Crystal record: MnAgF6 (R-3)

MnAgF6 was modelled from ReAgF6 (R-3; itself a constructed crystal) by replacing Re by Mn.

The geometry is from r2SCAN (VASP, 520 eV cutoff) under symmetry constraints. Single-point runs followed with the hybrid HSE06 (VASP). Values from PBEsol (VASP) and the machine-learned potential SevenNet-l3i5 follow a separate relaxation.

Computing times, on virtual CPUs of a shared Intel Xeon server
Method | k-points | One run
r2SCAN (VASP) | 9×9×9 | not given
r2SCAN (GPAW) | 9×9×9 | 7.9 min on 8 CPUs
PBEsol (VASP) | 9×9×9 | not given
HSE06 (VASP) | 5×5×5 | not given
SevenNet-l3i5 | n/a | under 1 s on 1 CPU
One run is the wall time to compute the 8-atom cell from scratch, at fixed geometry with those k-points, plus any analysis of its bands, orbitals and charges, which differs between methods.

The formation energy's elemental references include antiferromagnetic fcc Mn. The spins were started parallel, and another order may lie lower.

{"space_group": "R-3 (No. 148, hexagonal axes)", "abc_angstrom": [4.981, 4.981, 14.014], "angles": [90, 90, 120], "sites": [["F", "18f", 0.0324, 0.3734, 0.0915], ["Ag", "3a", 0, 0, 0], ["Mn", "3b", 0, 0, 0.5]]}

Mn has 6 F at 1.82 Å; Ag has 6 F at 2.20 Å.

At 0 K, SevenNet-l3i5 finds no imaginary vibration in a supercell of 64 atoms.

Property | r2SCAN | HSE06 | PBEsol | SevenNet-l3i5
Band gap (eV) | 0.00 | 1.79 | 0.00 | n/a
Formation energy (eV/atom) | −2.135 | n/a | −1.860 | n/a
Spin moment per atom (μB) | 0.25 | 0.25 | 0.25 | n/a
Volume per atom (Å³) | 12.55 | n/a | 12.64 | 14.16
Bulk modulus (GPa) | n/a | n/a | n/a | 23

It has no band gap in r2SCAN. In GPAW, r2SCAN converged to another spin state.